Relaxed structures: P63/mmc Tc(0001) on P42/mnm ZnF2(101)

4 cells of Tc(0001) on 1 of ZnF2(101), with [1-100] along [010]; the film is strained by +3.1% and −1.1% in the plane and −0.4% along its normal. The learned potential PET-MAD placed the film on the substrate, for up to three pairs of terminations. DFT then relaxed up to 6 Å on each side of the interface, with the rest of the substrate held and the rest of the film rigid, and the same atoms of each slab alone.

The strained slab of P63/mmc Tc(0001) alone (Tc24), relaxed in r2SCAN+rVV10:
24
Lattice="4.683 0 0 0 5.6338 0 0 0 24" pbc="T T F"
Tc 3.469 0.926 6.671
Tc 1.127 2.334 6.671
Tc 3.469 3.743 6.671
Tc 1.127 5.151 6.671
Tc 1.898 0.926 8.687
Tc 4.24 2.335 8.687
Tc 1.898 3.743 8.687
Tc 4.24 5.152 8.687
Tc 3.514 0.924 10.979
Tc 1.172 2.333 10.979
Tc 3.514 3.741 10.979
Tc 1.172 5.15 10.979
Tc 1.924 0.923 13.071
Tc 4.265 2.332 13.071
Tc 1.924 3.74 13.071
Tc 4.265 5.149 13.071
Tc 3.535 0.93 15.264
Tc 1.193 2.339 15.264
Tc 3.535 3.747 15.264
Tc 1.193 5.155 15.264
Tc 1.915 0.928 17.343
Tc 4.256 2.337 17.343
Tc 1.915 3.745 17.343
Tc 4.256 5.154 17.343
